Relaxed structures from a DFT study of PCl3 adsorbed on TiN(111), with a full layer of NH in the places of the next N

They can include metastable forms and reference structures, such as a clean host or a free molecule. Learned potentials proposed many of the starting structures, and made any amorphous part.

A slab (Cl3H12N48O12PTi48), relaxed in r2SCAN+rVV10 with the first 48 atoms held:
124
Lattice="10.3475 0 0 -5.1737 8.9612 0 0 0 31" pbc="T T F"
O 1.725 0 5
O 6.898 0 5
O -0.862 1.494 5
O 4.311 1.494 5
O 1.725 2.987 5
O 6.898 2.987 5
O -0.862 4.481 5
O 4.311 4.481 5
O -3.449 5.974 5
O 1.725 5.974 5
O -0.862 7.468 5
O 4.311 7.468 5
Ti 3.449 0 5.95
Ti 8.623 0 5.95
Ti 0.862 1.494 5.95
Ti 6.036 1.494 5.95
Ti -1.725 2.987 5.95
Ti 3.449 2.987 5.95
Ti 0.862 4.481 5.95
Ti 6.036 4.481 5.95
Ti -1.725 5.974 5.95
Ti 3.449 5.974 5.95
Ti -4.311 7.468 5.95
Ti 0.862 7.468 5.95
N 0 0 7.17
N 5.174 0 7.17
N 2.587 1.494 7.17
N 7.761 1.494 7.17
N 0 2.987 7.17
N 5.174 2.987 7.17
N -2.587 4.481 7.17
N 2.587 4.481 7.17
N 0 5.974 7.17
N 5.174 5.974 7.17
N -2.587 7.468 7.17
N 2.587 7.468 7.17
Ti 1.725 0 8.389
Ti 6.898 0 8.389
Ti -0.862 1.494 8.389
Ti 4.311 1.494 8.389
Ti 1.725 2.987 8.389
Ti 6.898 2.987 8.389
Ti -0.862 4.481 8.389
Ti 4.311 4.481 8.389
Ti -3.449 5.974 8.389
Ti 1.725 5.974 8.389
Ti -0.862 7.468 8.389
Ti 4.311 7.468 8.389
N 3.45 0.001 9.611
N 8.623 0 9.611
N 0.863 1.494 9.61
N 6.036 1.494 9.611
N -1.725 2.987 9.611
N 3.449 2.988 9.611
N 0.862 4.481 9.611
N 6.036 4.481 9.611
N -1.725 5.974 9.611
N 3.449 5.974 9.611
N -4.311 7.468 9.611
N 0.863 7.468 9.611
Ti 0.001 0.002 10.834
Ti 5.175 0 10.834
Ti 2.586 1.494 10.834
Ti 7.762 1.493 10.834
Ti 0.001 2.987 10.834
Ti 5.174 2.987 10.836
Ti -2.585 4.482 10.836
Ti 2.586 4.482 10.835
Ti 0.001 5.976 10.834
Ti 5.174 5.976 10.836
Ti -2.586 7.469 10.835
Ti 2.587 7.468 10.834
N 1.725 0.001 12.052
N 6.898 0 12.051
N -0.861 1.494 12.051
N 4.312 1.494 12.05
N 1.725 2.987 12.052
N 6.899 2.987 12.051
N -0.862 4.481 12.05
N 4.312 4.481 12.052
N -3.449 5.974 12.052
N 1.725 5.975 12.051
N -0.861 7.468 12.052
N 4.312 7.468 12.05
Ti 3.454 0.007 13.282
Ti 8.627 0 13.281
Ti 0.865 1.497 13.287
Ti 6.041 1.497 13.285
Ti -1.723 2.989 13.285
Ti 3.451 2.992 13.286
Ti 0.861 4.484 13.282
Ti 6.039 4.485 13.289
Ti -1.723 5.979 13.285
Ti 3.45 5.976 13.286
Ti -4.307 7.471 13.285
Ti 0.864 7.471 13.286
N 0.001 0 14.357
N 5.175 0.002 14.357
N 2.588 1.495 14.357
N 7.762 1.492 14.352
N -0.001 2.988 14.357
N 5.175 2.987 14.351
N -2.586 4.481 14.351
N 2.586 4.481 14.354
N -0.001 5.974 14.357
N 5.174 5.975 14.351
N -2.585 7.47 14.353
N 2.588 7.468 14.357
H 2.586 1.489 15.372
H 7.766 1.466 15.366
H -0.012 2.98 15.372
H 5.168 2.972 15.365
H 2.562 4.472 15.368
H 7.763 4.47 15.365
H -0.01 5.964 15.372
H 5.166 5.97 15.365
H -2.582 7.477 15.368
H 2.586 7.456 15.372
H 5.169 8.947 15.372
H -0.003 8.959 15.372
Cl 6.978 2.855 17.617
Cl 4.225 4.436 17.63
Cl -3.375 6.033 17.625
P 6.061 4.44 18.576

A slab (Cl3H12N48O12PTi48), relaxed in r2SCAN+rVV10 with the first 48 atoms held:
124
Lattice="10.3475 0 0 -5.1737 8.9612 0 0 0 31" pbc="T T F"
O 1.725 0 5
O 6.898 0 5
O -0.862 1.494 5
O 4.311 1.494 5
O 1.725 2.987 5
O 6.898 2.987 5
O -0.862 4.481 5
O 4.311 4.481 5
O -3.449 5.974 5
O 1.725 5.974 5
O -0.862 7.468 5
O 4.311 7.468 5
Ti 3.449 0 5.95
Ti 8.623 0 5.95
Ti 0.862 1.494 5.95
Ti 6.036 1.494 5.95
Ti -1.725 2.987 5.95
Ti 3.449 2.987 5.95
Ti 0.862 4.481 5.95
Ti 6.036 4.481 5.95
Ti -1.725 5.974 5.95
Ti 3.449 5.974 5.95
Ti -4.311 7.468 5.95
Ti 0.862 7.468 5.95
N 0 0 7.17
N 5.174 0 7.17
N 2.587 1.494 7.17
N 7.761 1.494 7.17
N 0 2.987 7.17
N 5.174 2.987 7.17
N -2.587 4.481 7.17
N 2.587 4.481 7.17
N 0 5.974 7.17
N 5.174 5.974 7.17
N -2.587 7.468 7.17
N 2.587 7.468 7.17
Ti 1.725 0 8.389
Ti 6.898 0 8.389
Ti -0.862 1.494 8.389
Ti 4.311 1.494 8.389
Ti 1.725 2.987 8.389
Ti 6.898 2.987 8.389
Ti -0.862 4.481 8.389
Ti 4.311 4.481 8.389
Ti -3.449 5.974 8.389
Ti 1.725 5.974 8.389
Ti -0.862 7.468 8.389
Ti 4.311 7.468 8.389
N 3.449 0 9.611
N 8.623 0 9.61
N 0.863 1.494 9.61
N 6.036 1.494 9.611
N -1.724 2.987 9.611
N 3.449 2.988 9.611
N 0.863 4.481 9.611
N 6.036 4.481 9.611
N -1.724 5.974 9.611
N 3.45 5.975 9.611
N -4.311 7.468 9.61
N 0.862 7.468 9.611
Ti 0.001 0.001 10.835
Ti 5.173 0.001 10.835
Ti 2.588 1.495 10.835
Ti 7.761 1.495 10.835
Ti 0.001 2.989 10.835
Ti 5.175 2.988 10.835
Ti -2.586 4.481 10.835
Ti 2.588 4.483 10.835
Ti 0.001 5.976 10.835
Ti 5.175 5.974 10.835
Ti -2.586 7.468 10.835
Ti 2.587 7.468 10.835
N 1.725 2.989 12.05
N 1.726 0.001 12.051
N 6.898 0 12.05
N -0.862 1.495 12.051
N 4.312 1.494 12.052
N 6.899 2.988 12.052
N -0.862 4.481 12.052
N 4.312 4.482 12.052
N -3.449 5.974 12.05
N 1.725 5.975 12.052
N -0.862 7.469 12.052
N 4.311 7.468 12.051
Ti 3.45 0.004 13.289
Ti 8.625 0.004 13.284
Ti 0.864 1.497 13.283
Ti 6.037 1.497 13.284
Ti -1.722 2.99 13.289
Ti 3.452 2.992 13.284
Ti 0.865 4.485 13.284
Ti 6.039 4.484 13.284
Ti -1.722 5.977 13.284
Ti 3.452 5.979 13.289
Ti -4.309 7.472 13.283
Ti 0.864 7.472 13.285
N 0.001 0.001 14.347
N 5.175 0.001 14.357
N 2.587 1.496 14.354
N 7.761 1.494 14.355
N 0.002 2.988 14.354
N 5.174 2.988 14.356
N -2.586 4.482 14.357
N 2.587 4.481 14.357
N 0.001 5.975 14.356
N 5.176 5.975 14.355
N -2.587 7.468 14.354
N 2.587 7.47 14.355
H 2.568 1.501 15.368
H 7.754 1.467 15.369
H 0.016 2.974 15.368
H 5.169 2.979 15.37
H 2.581 4.47 15.372
H 7.755 4.473 15.372
H -0.005 5.966 15.37
H 5.188 5.972 15.369
H -2.605 7.446 15.368
H 2.579 7.478 15.369
H -0.004 8.953 15.372
H 5.172 8.955 15.361
Cl 1.837 0.006 17.634
Cl -0.912 1.59 17.648
Cl 4.266 7.381 17.657
P 0.012 0.008 18.604

A slab (Cl3H12N48O12PTi48), relaxed in rev-vdW-DF2 with the first 48 atoms held:
124
Lattice="10.362 0 0 -5.181 8.9737 0 0 0 31.0434" pbc="T T F"
O 1.727 0 5.007
O 6.908 0 5.007
O -0.863 1.496 5.007
O 4.317 1.496 5.007
O 1.727 2.991 5.007
O 6.908 2.991 5.007
O -0.863 4.487 5.007
O 4.317 4.487 5.007
O -3.454 5.982 5.007
O 1.727 5.982 5.007
O -0.863 7.479 5.007
O 4.317 7.479 5.007
Ti 3.454 0 5.958
Ti 8.635 0 5.958
Ti 0.863 1.496 5.958
Ti 6.045 1.496 5.958
Ti -1.727 2.991 5.958
Ti 3.454 2.991 5.958
Ti 0.863 4.487 5.958
Ti 6.045 4.487 5.958
Ti -1.727 5.982 5.958
Ti 3.454 5.982 5.958
Ti -4.317 7.479 5.958
Ti 0.863 7.479 5.958
N 0 0 7.18
N 5.181 0 7.18
N 2.591 1.496 7.18
N 7.772 1.496 7.18
N 0 2.991 7.18
N 5.181 2.991 7.18
N -2.591 4.487 7.18
N 2.591 4.487 7.18
N 0 5.982 7.18
N 5.181 5.982 7.18
N -2.591 7.479 7.18
N 2.591 7.479 7.18
Ti 1.727 0 8.401
Ti 6.908 0 8.401
Ti -0.863 1.496 8.401
Ti 4.317 1.496 8.401
Ti 1.727 2.991 8.401
Ti 6.908 2.991 8.401
Ti -0.863 4.487 8.401
Ti 4.317 4.487 8.401
Ti -3.454 5.982 8.401
Ti 1.727 5.982 8.401
Ti -0.863 7.479 8.401
Ti 4.317 7.479 8.401
N 3.454 0.001 9.624
N 8.635 0.001 9.624
N 0.864 1.496 9.624
N 6.045 1.496 9.624
N -1.727 2.992 9.623
N 3.454 2.992 9.624
N 0.864 4.487 9.623
N 6.044 4.487 9.624
N -1.727 5.983 9.623
N 3.454 5.983 9.624
N -4.317 7.479 9.624
N 0.864 7.479 9.624
Ti 7.773 1.497 10.85
Ti 2.591 4.489 10.85
Ti -2.589 7.479 10.85
Ti 0.001 0.001 10.85
Ti 5.182 0.002 10.85
Ti 2.591 1.497 10.85
Ti 0.001 2.992 10.85
Ti 5.181 2.993 10.85
Ti -2.591 4.488 10.85
Ti 0.001 5.985 10.85
Ti 5.181 5.984 10.85
Ti 2.592 7.48 10.85
N 1.727 0.001 12.067
N 6.908 0 12.067
N -0.863 1.496 12.067
N 4.318 1.496 12.067
N 1.728 2.992 12.067
N 6.908 2.992 12.067
N -0.863 4.488 12.066
N 4.318 4.488 12.067
N -3.454 5.984 12.067
N 1.728 5.984 12.067
N -0.863 7.48 12.067
N 4.318 7.479 12.067
Ti 3.456 0.003 13.301
Ti 8.637 0.003 13.3
Ti 0.864 1.5 13.301
Ti 6.046 1.499 13.301
Ti -1.725 2.995 13.3
Ti 3.455 2.994 13.301
Ti 0.865 4.49 13.3
Ti 6.047 4.49 13.301
Ti -1.725 5.985 13.3
Ti 3.456 5.986 13.301
Ti -4.316 7.481 13.301
Ti 0.864 7.48 13.301
N 0 0.001 14.382
N 5.181 0 14.382
N 2.591 1.497 14.382
N 7.771 1.495 14.379
N 0 2.992 14.378
N 5.182 2.992 14.382
N -2.591 4.488 14.378
N 2.593 4.488 14.379
N 0 5.984 14.378
N 5.182 5.984 14.382
N -2.591 7.481 14.379
N 2.591 7.478 14.382
H 2.583 1.491 15.406
H 7.769 1.491 15.403
H -0.006 2.989 15.401
H 5.18 2.987 15.406
H 2.584 4.48 15.403
H 7.772 4.48 15.401
H -0.006 5.971 15.401
H 5.181 5.974 15.406
H -2.592 7.468 15.403
H 2.583 7.47 15.406
H -0.004 8.963 15.406
H 5.177 8.971 15.406
Cl 8.553 2.863 17.714
Cl 0.987 4.47 17.71
Cl -1.803 6.087 17.716
P -0.873 4.473 18.673

A slab (Cl3H12N48O12PTi48), relaxed in vdW-DF2 with the first 48 atoms held:
124
Lattice="10.6041 0 0 -5.3021 9.1834 0 0 0 31.7688" pbc="T T F"
O 1.768 0 5.124
O 7.069 0 5.124
O -0.883 1.531 5.124
O 4.418 1.531 5.124
O 1.768 3.061 5.124
O 7.069 3.061 5.124
O -0.883 4.592 5.124
O 4.418 4.592 5.124
O -3.535 6.122 5.124
O 1.768 6.122 5.124
O -0.883 7.653 5.124
O 4.418 7.653 5.124
Ti 3.534 0 6.098
Ti 8.837 0 6.098
Ti 0.883 1.531 6.098
Ti 6.186 1.531 6.098
Ti -1.768 3.061 6.098
Ti 3.534 3.061 6.098
Ti 0.883 4.592 6.098
Ti 6.186 4.592 6.098
Ti -1.768 6.122 6.098
Ti 3.534 6.122 6.098
Ti -4.418 7.653 6.098
Ti 0.883 7.653 6.098
N 0 0 7.348
N 5.302 0 7.348
N 2.651 1.531 7.348
N 7.953 1.531 7.348
N 0 3.061 7.348
N 5.302 3.061 7.348
N -2.651 4.592 7.348
N 2.651 4.592 7.348
N 0 6.122 7.348
N 5.302 6.122 7.348
N -2.651 7.653 7.348
N 2.651 7.653 7.348
Ti 1.768 0 8.597
Ti 7.069 0 8.597
Ti -0.883 1.531 8.597
Ti 4.418 1.531 8.597
Ti 1.768 3.061 8.597
Ti 7.069 3.061 8.597
Ti -0.883 4.592 8.597
Ti 4.418 4.592 8.597
Ti -3.535 6.122 8.597
Ti 1.768 6.122 8.597
Ti -0.883 7.653 8.597
Ti 4.418 7.653 8.597
N 3.535 0 9.848
N 8.837 0.001 9.847
N 0.884 1.531 9.847
N 6.186 1.531 9.848
N -1.767 3.062 9.847
N 3.535 3.062 9.848
N 0.884 4.592 9.847
N 6.185 4.592 9.847
N -1.767 6.123 9.847
N 3.535 6.123 9.848
N -4.418 7.653 9.848
N 0.884 7.654 9.847
Ti 0.001 0.001 11.102
Ti 5.303 0.002 11.102
Ti 2.652 1.531 11.102
Ti 7.954 1.532 11.101
Ti 0.001 3.062 11.101
Ti 5.302 3.063 11.102
Ti -2.651 4.593 11.101
Ti 2.651 4.593 11.102
Ti 0.001 6.124 11.101
Ti 5.302 6.124 11.102
Ti -2.65 7.654 11.102
Ti 2.652 7.655 11.102
N 1.767 0.001 12.346
N 7.069 0 12.346
N -0.884 1.53 12.345
N 4.418 1.531 12.346
N 1.768 3.061 12.345
N 7.069 3.061 12.345
N -0.884 4.592 12.343
N 4.419 4.592 12.346
N -3.535 6.123 12.345
N 1.768 6.123 12.345
N -0.884 7.654 12.345
N 4.418 7.653 12.346
Ti 3.535 0.003 13.618
Ti 8.838 0.003 13.618
Ti 0.884 1.536 13.617
Ti 6.188 1.533 13.618
Ti -1.766 3.065 13.614
Ti 3.537 3.065 13.618
Ti 0.885 4.595 13.615
Ti 6.19 4.595 13.618
Ti -1.765 6.125 13.614
Ti 3.537 6.125 13.618
Ti -4.416 7.657 13.618
Ti 0.884 7.654 13.617
N -0.001 0.001 14.694
N 5.301 -0.001 14.694
N 2.65 1.532 14.694
N 7.952 1.529 14.69
N 0 3.061 14.688
N 5.303 3.061 14.694
N -2.651 4.592 14.688
N 2.652 4.592 14.691
N 0 6.122 14.689
N 5.303 6.123 14.694
N -2.652 7.654 14.691
N 2.65 7.652 14.694
H 10.601 0.002 15.714
H 2.643 1.53 15.714
H 7.958 1.539 15.709
H -0.006 3.063 15.708
H 5.305 3.06 15.714
H -2.647 4.588 15.707
H 2.632 4.588 15.71
H -0.006 6.112 15.708
H 5.305 6.116 15.714
H -2.645 7.636 15.71
H 2.643 7.646 15.714
H -0.003 9.173 15.714
Cl 8.748 2.891 18.067
Cl 1.044 4.583 18.077
Cl -1.869 6.251 18.069
P -0.897 4.574 19.014
